Relaxed structures: Pm-3m BaNbO3(110) on F-43m InP(110)

1 cell of BaNbO3(110) on 1 of InP(110), with [001] along [1-10]; the film is strained by +1.8% and +1.8% in the plane and −1.2% along its normal. The learned potential PET-MAD placed the film on the substrate, for up to three pairs of terminations. DFT then relaxed up to 6 Å on each side of the interface, with the rest of the substrate held and the rest of the film rigid, and the same atoms of each slab alone.

The interface (4 Ba, 11 In, 4 Nb, 12 O and 11 P atoms), relaxed in r2SCAN+rVV10:
42
Lattice="4.162 0 0 0 5.886 0 0 0 48" pbc="T T F"
P 2.079 4.235 7.324
In 4.16 5.468 7.985
In 2.084 2.93 9.545
P 0.002 1.466 9.645
P 2.082 4.383 11.679
In 0.002 5.865 11.739
P 0 1.472 13.785
In 2.081 2.943 13.785
In 0 0 15.866
P 2.081 4.415 15.866
P 0 1.472 17.947
In 2.081 2.943 17.947
In 0 0 20.028
P 2.081 4.415 20.028
P 0 1.472 22.109
In 2.081 2.943 22.109
P 2.107 4.386 24.224
In 0.025 5.856 24.157
P 0.027 1.476 26.214
In 2.099 2.923 26.343
In 0.163 5.727 28.109
P 2.218 4.288 28.485
O 1.216 1.078 29.662
Ba 3.591 2.559 30.857
Nb 1.558 5.579 30.952
O 3.554 5.501 31.051
O 1.48 3.974 32.231
O 1.519 1.044 32.412
O 3.592 2.587 33.749
Nb 1.509 2.563 33.767
Ba 3.61 5.503 33.787
O 1.517 1.109 35.178
O 1.517 4.052 35.178
Ba 3.598 2.544 36.61
Nb 1.518 5.516 36.617
O 3.598 5.522 36.63
O 1.516 3.955 37.916
O 1.514 1.018 38.123
O 3.594 2.571 39.426
Nb 1.524 2.762 39.46
Ba 3.604 5.546 39.564
O 1.516 4.142 40.653

The strained slab of Pm-3m BaNbO3(110) alone (4 Ba, 4 Nb and 12 O atoms), relaxed in r2SCAN+rVV10:
20
Lattice="4.162 0 0 0 5.886 0 0 0 24" pbc="T T F"
O 1.548 1.176 6.559
Ba 3.627 2.582 7.635
Nb 1.543 5.673 7.742
O 3.63 5.462 7.765
O 1.548 3.92 9.037
O 1.55 0.949 9.3
O 3.629 2.566 10.532
Nb 1.548 2.557 10.561
Ba 3.628 5.475 10.595
O 1.548 1.101 11.994
O 1.548 4.044 11.994
Ba 3.628 2.537 13.425
Nb 1.548 5.508 13.432
O 3.628 5.514 13.445
O 1.547 3.948 14.731
O 1.544 1.01 14.939
O 3.624 2.563 16.242
Nb 1.554 2.755 16.275
Ba 3.634 5.538 16.38
O 1.547 4.134 17.469
